Relaxed structures: Cmcm SnSe(010) on Imma SiB3(010)

6 cells of SnSe(010) on 2 of SiB3(010), with [100] along [100]; the film is strained by −1.9% and −2.2% in the plane and +1.1% along its normal. The learned potential PET-MAD placed the film on the substrate, for up to three pairs of terminations. DFT then relaxed up to 6 Å on each side of the interface, with the rest of the substrate held and the rest of the film rigid, and the same atoms of each slab alone.

The interface (192 B, 48 Se, 64 Si and 48 Sn atoms), relaxed in r2SCAN+rVV10:
352
Lattice="0 8.3524 0 -12.3993 0 0 0 0 61.44" pbc="T T F"
Si -6.38 2.188 6.772
Si -0.181 2.188 6.772
Si -8.672 2.213 7.177
Si -2.472 2.213 7.177
Si -9.319 4.143 8.126
Si -3.119 4.143 8.126
Si -6.202 0.407 8.167
Si -0.002 0.407 8.167
B -9.257 0.926 8.66
B -3.057 0.926 8.66
B -6.242 3.218 8.655
B -0.043 3.218 8.655
B -6.247 4.951 8.825
B -0.047 4.951 8.825
B -9.27 7.538 8.792
B -3.07 7.538 8.792
B -10.704 0.028 9.13
B -4.505 0.028 9.13
B -11.004 4.169 9.136
B -4.804 4.169 9.136
B -7.66 4.168 9.238
B -1.46 4.168 9.238
B -7.855 8.35 9.236
B -1.655 8.35 9.236
B -11.456 5.649 10.048
B -5.256 5.649 10.048
B -10.282 6.888 10.037
B -4.083 6.888 10.037
B -10.263 1.465 10.08
B -8.329 1.456 10.141
B -4.063 1.465 10.08
B -2.129 1.456 10.141
B -11.429 2.712 10.078
B -5.229 2.712 10.078
B -7.161 5.648 10.113
B -0.961 5.648 10.113
B -8.34 6.876 10.104
B -2.141 6.876 10.104
B -7.17 2.706 10.157
B -0.97 2.706 10.157
B -10.735 8.346 10.948
B -4.536 8.346 10.948
B -10.971 4.192 10.955
B -7.587 4.184 11.043
B -4.771 4.192 10.955
B -1.388 4.184 11.043
B -7.924 8.328 11.038
B -1.724 8.328 11.038
B -9.332 0.897 11.502
B -3.132 0.897 11.502
B -12.37 3.274 11.502
B -6.17 3.274 11.502
B -12.374 5.107 11.504
B -6.175 5.107 11.504
B -9.339 7.417 11.492
B -3.14 7.417 11.492
Si -9.285 4.177 12.034
Si -3.085 4.177 12.034
Si -6.223 8.349 12.03
Si -0.023 8.349 12.03
Si -9.693 1.936 13.217
Si -3.494 1.936 13.217
Si -12.005 2.24 13.217
Si -5.806 2.24 13.217
Si -12.005 6.112 13.217
Si -5.806 6.112 13.217
Si -9.693 6.417 13.217
Si -3.494 6.417 13.217
Si -6.215 0 14.413
Si -0.016 0 14.413
Si -9.284 4.176 14.413
Si -3.084 4.176 14.413
B -9.315 0.926 14.938
B -3.116 0.926 14.938
B -12.383 3.25 14.938
B -6.184 3.25 14.938
B -12.383 5.103 14.938
B -6.184 5.103 14.938
B -9.315 7.426 14.938
B -3.116 7.426 14.938
B -7.912 0 15.419
B -1.712 0 15.419
B -7.587 4.176 15.419
B -1.388 4.176 15.419
B -10.718 0 15.484
B -4.519 0 15.484
B -10.98 4.176 15.484
B -4.781 4.176 15.484
B -8.337 1.463 16.333
B -2.137 1.463 16.333
B -7.162 2.713 16.333
B -0.963 2.713 16.333
B -7.162 5.639 16.333
B -0.963 5.639 16.333
B -8.337 6.89 16.333
B -2.137 6.89 16.333
B -10.262 1.463 16.373
B -4.062 1.463 16.373
B -11.437 2.713 16.373
B -5.237 2.713 16.373
B -11.437 5.639 16.373
B -5.237 5.639 16.373
B -10.262 6.89 16.373
B -4.062 6.89 16.373
B -7.881 0 17.222
B -1.681 0 17.222
B -7.619 4.176 17.222
B -1.419 4.176 17.222
B -10.687 0 17.287
B -4.488 0 17.287
B -11.011 4.176 17.287
B -4.812 4.176 17.287
B -9.284 0.926 17.767
B -3.084 0.926 17.767
B -6.215 3.25 17.767
B -0.016 3.25 17.767
B -6.215 5.103 17.767
B -0.016 5.103 17.767
B -9.284 7.426 17.767
B -3.084 7.426 17.767
Si -12.383 0 18.292
Si -6.184 0 18.292
Si -9.315 4.176 18.292
Si -3.116 4.176 18.292
Si -8.905 1.936 19.488
Si -2.706 1.936 19.488
Si -6.594 2.24 19.488
Si -0.394 2.24 19.488
Si -6.594 6.112 19.488
Si -0.394 6.112 19.488
Si -8.905 6.417 19.488
Si -2.706 6.417 19.488
Si -12.383 0 20.684
Si -6.184 0 20.684
Si -9.315 4.176 20.684
Si -3.116 4.176 20.684
B -9.284 0.926 21.21
B -3.084 0.926 21.21
B -6.215 3.25 21.21
B -0.016 3.25 21.21
B -6.215 5.103 21.21
B -0.016 5.103 21.21
B -9.284 7.426 21.21
B -3.084 7.426 21.21
B -10.687 0 21.69
B -4.488 0 21.69
B -11.011 4.176 21.69
B -4.812 4.176 21.69
B -7.881 0 21.755
B -1.681 0 21.755
B -7.619 4.176 21.755
B -1.419 4.176 21.755
B -10.262 1.463 22.604
B -8.337 1.463 22.644
B -4.062 1.463 22.604
B -2.137 1.463 22.644
B -11.437 2.713 22.604
B -7.162 2.713 22.644
B -5.237 2.713 22.604
B -0.963 2.713 22.644
B -11.437 5.639 22.604
B -7.162 5.639 22.644
B -5.237 5.639 22.604
B -0.963 5.639 22.644
B -10.262 6.89 22.604
B -8.337 6.89 22.644
B -4.062 6.89 22.604
B -2.137 6.89 22.644
B -10.718 0 23.493
B -4.519 0 23.493
B -10.98 4.176 23.493
B -4.781 4.176 23.493
B -7.912 0 23.558
B -1.712 0 23.558
B -7.587 4.176 23.558
B -1.388 4.176 23.558
B -9.315 0.926 24.038
B -3.116 0.926 24.038
B -12.383 3.25 24.038
B -6.184 3.25 24.038
B -12.383 5.103 24.038
B -6.184 5.103 24.038
B -9.315 7.426 24.038
B -3.116 7.426 24.038
Si -6.215 0 24.563
Si -0.016 0 24.563
Si -9.284 4.176 24.563
Si -3.084 4.176 24.563
Si -9.693 1.936 25.759
Si -3.494 1.936 25.759
Si -12.005 2.24 25.759
Si -5.806 2.24 25.759
Si -12.005 6.112 25.759
Si -5.806 6.112 25.759
Si -9.693 6.417 25.759
Si -3.494 6.417 25.759
Si -3.094 4.235 26.975
Si -9.281 4.269 26.958
Si -6.198 8.268 26.959
Si -0.04 8.271 26.952
B -9.307 0.844 27.37
B -3.12 0.811 27.424
B -6.195 3.332 27.432
B -12.377 3.353 27.379
B -9.317 7.353 27.512
B -6.151 5.173 27.584
B -0.02 5.187 27.55
B -3.119 7.317 27.611
B -7.913 8.314 27.913
B -1.399 4.212 27.963
B -10.991 4.259 28
B -7.586 4.254 27.975
B -10.721 8.326 27.967
B -1.712 8.267 28.009
B -4.773 4.209 28.083
B -4.518 8.268 28.068
B -10.229 1.491 28.723
B -8.376 1.486 28.706
B -2.116 1.453 28.713
B -11.389 2.725 28.714
B -7.22 2.728 28.745
B -0.931 2.677 28.671
B -4.076 1.45 28.768
B -5.283 2.686 28.795
B -11.489 5.624 29.042
B -7.133 5.626 29.027
B -10.324 6.929 28.983
B -8.308 6.92 28.95
B -5.195 5.592 29.142
B -1.009 5.581 29.062
B -2.143 6.91 29.111
B -4.051 6.909 29.156
B -10.729 0.146 29.749
B -7.871 0.13 29.692
B -1.454 3.948 29.758
B -11.012 4.063 29.791
B -7.655 4.091 29.787
B -4.479 0.172 29.899
B -1.671 0.185 29.858
B -4.798 3.986 29.915
B -9.279 1.003 30.15
B -12.389 2.987 30.141
B -3.078 1.205 30.202
B -6.275 3.055 30.242
B -9.305 7.63 30.272
Si -6.217 0.988 30.44
B -0.048 4.816 30.398
B -6.223 4.886 30.474
B -3.064 7.688 30.53
Si -12.339 0.947 30.655
Si -3.104 3.228 30.744
Si -9.358 4.349 30.858
Si -9.033 6.463 31.776
Sn -9.293 2.167 32.039
Si -0.678 5.304 32.223
Si -6.838 5.969 32.165
Si -2.417 6.843 32.341
Se -11.575 1.219 32.991
Sn -2.155 3.38 33.164
Sn -5.774 3.182 33.715
Sn -10.089 7.468 33.873
Sn -5.688 7.573 33.904
Se -7.842 1.081 33.981
Se -3.761 5.49 33.996
Se -3.745 1.078 34.145
Se -7.881 4.869 34.101
Se -11.924 5.63 34.204
Sn -1.303 8.126 34.478
Se -10.275 3.059 36.149
Se -1.801 3.231 36.392
Se -5.889 3.142 36.477
Se -9.989 7.438 36.484
Se -6.021 7.306 36.565
Sn -8.017 5.409 36.817
Sn -12.257 1.345 36.874
Sn -8.314 1.417 36.916
Sn -3.969 5.362 36.94
Se -1.934 7.181 36.928
Sn -3.921 1.337 36.958
Sn -12.367 5.225 37.057
Sn -10.02 0.966 39.8
Sn -5.887 0.966 39.8
Sn -1.754 0.966 39.8
Sn -10.02 5.143 39.8
Sn -5.887 5.143 39.8
Sn -1.754 5.143 39.8
Se -12.084 3.053 40.105
Se -7.951 3.053 40.105
Se -3.818 3.053 40.105
Se -12.084 7.23 40.105
Se -7.951 7.23 40.105
Se -3.818 7.23 40.105
Se -10.017 0.967 42.527
Se -5.884 0.967 42.527
Se -1.751 0.967 42.527
Se -10.017 5.143 42.527
Se -5.884 5.143 42.527
Se -1.751 5.143 42.527
Sn -12.085 3.054 42.831
Sn -7.952 3.054 42.831
Sn -3.819 3.054 42.831
Sn -12.085 7.231 42.831
Sn -7.952 7.231 42.831
Sn -3.819 7.231 42.831
Sn -10.02 3.054 45.735
Sn -5.887 3.054 45.735
Sn -1.754 3.054 45.735
Sn -10.02 7.231 45.735
Sn -5.887 7.231 45.735
Sn -1.754 7.231 45.735
Se -12.084 0.965 46.039
Se -7.951 0.965 46.039
Se -3.818 0.965 46.039
Se -12.084 5.141 46.039
Se -7.951 5.141 46.039
Se -3.818 5.141 46.039
Se -10.017 3.055 48.462
Se -5.884 3.055 48.462
Se -1.751 3.055 48.462
Se -10.017 7.231 48.462
Se -5.884 7.231 48.462
Se -1.751 7.231 48.462
Sn -12.085 0.966 48.766
Sn -7.952 0.966 48.766
Sn -3.819 0.966 48.766
Sn -12.085 5.143 48.766
Sn -7.952 5.143 48.766
Sn -3.819 5.143 48.766
Sn -10.041 0.945 51.714
Sn -5.908 0.945 51.714
Sn -1.775 0.945 51.714
Sn -10.041 5.121 51.714
Sn -5.908 5.121 51.714
Sn -1.775 5.121 51.714
Se -12.075 3.046 52.013
Se -7.942 3.046 52.013
Se -3.809 3.046 52.013
Se -12.075 7.223 52.013
Se -7.942 7.223 52.013
Se -3.809 7.223 52.013
Se -10.011 0.95 54.429
Se -5.878 0.95 54.429
Se -1.745 0.95 54.429
Se -10.011 5.126 54.429
Se -5.878 5.126 54.429
Se -1.745 5.126 54.429
Sn -12.084 3.038 54.732
Sn -7.95 3.038 54.732
Sn -3.817 3.038 54.732
Sn -12.084 7.214 54.732
Sn -7.95 7.214 54.732
Sn -3.817 7.214 54.732

The strained slab of Cmcm SnSe(010) alone (48 Se and 48 Sn atoms), relaxed in r2SCAN+rVV10:
96
Lattice="0 8.3524 0 -12.3993 0 0 0 0 34.56" pbc="T T F"
Sn -9.787 3.219 6.831
Sn -5.653 3.218 6.835
Sn -1.52 3.218 6.837
Sn -9.787 7.394 6.832
Sn -5.654 7.394 6.834
Sn -1.52 7.395 6.836
Se -11.864 0.999 7.187
Se -7.733 0.998 7.185
Se -3.599 0.998 7.187
Se -11.865 5.175 7.187
Se -7.732 5.174 7.185
Se -3.599 5.175 7.189
Se -9.809 3.09 9.531
Se -5.675 3.09 9.535
Se -1.544 3.091 9.537
Se -9.809 7.266 9.533
Se -5.676 7.266 9.534
Se -1.543 7.267 9.536
Sn -11.873 1.139 9.893
Sn -7.739 1.139 9.892
Sn -3.607 1.138 9.894
Sn -11.873 5.315 9.893
Sn -7.739 5.314 9.892
Sn -3.607 5.316 9.895
Sn -9.963 0.905 12.802
Sn -5.83 0.905 12.802
Sn -1.697 0.905 12.802
Sn -9.963 5.082 12.802
Sn -5.83 5.082 12.802
Sn -1.697 5.082 12.802
Se -12.027 2.993 13.107
Se -7.894 2.993 13.107
Se -3.761 2.993 13.107
Se -12.027 7.169 13.107
Se -7.894 7.169 13.107
Se -3.761 7.169 13.107
Se -9.96 0.906 15.529
Se -5.827 0.906 15.529
Se -1.694 0.906 15.529
Se -9.96 5.082 15.529
Se -5.827 5.082 15.529
Se -1.694 5.082 15.529
Sn -12.028 2.994 15.833
Sn -7.895 2.994 15.833
Sn -3.762 2.994 15.833
Sn -12.028 7.17 15.833
Sn -7.895 7.17 15.833
Sn -3.762 7.17 15.833
Sn -9.963 2.994 18.737
Sn -5.83 2.994 18.737
Sn -1.697 2.994 18.737
Sn -9.963 7.17 18.737
Sn -5.83 7.17 18.737
Sn -1.697 7.17 18.737
Se -12.027 0.904 19.041
Se -7.894 0.904 19.041
Se -3.761 0.904 19.041
Se -12.027 5.081 19.041
Se -7.894 5.081 19.041
Se -3.761 5.081 19.041
Se -9.96 2.994 21.464
Se -5.827 2.994 21.464
Se -1.694 2.994 21.464
Se -9.96 7.17 21.464
Se -5.827 7.17 21.464
Se -1.694 7.17 21.464
Sn -12.028 0.905 21.768
Sn -7.895 0.905 21.768
Sn -3.762 0.905 21.768
Sn -12.028 5.082 21.768
Sn -7.895 5.082 21.768
Sn -3.762 5.082 21.768
Sn -9.984 0.884 24.716
Sn -5.851 0.884 24.716
Sn -1.718 0.884 24.716
Sn -9.984 5.061 24.716
Sn -5.851 5.061 24.716
Sn -1.718 5.061 24.716
Se -12.018 2.986 25.015
Se -7.885 2.986 25.015
Se -3.752 2.986 25.015
Se -12.018 7.162 25.015
Se -7.885 7.162 25.015
Se -3.752 7.162 25.015
Se -9.954 0.889 27.431
Se -5.821 0.889 27.431
Se -1.688 0.889 27.431
Se -9.954 5.065 27.431
Se -5.821 5.065 27.431
Se -1.688 5.065 27.431
Sn -12.027 2.977 27.735
Sn -7.894 2.977 27.735
Sn -3.76 2.977 27.735
Sn -12.027 7.153 27.735
Sn -7.894 7.153 27.735
Sn -3.76 7.153 27.735
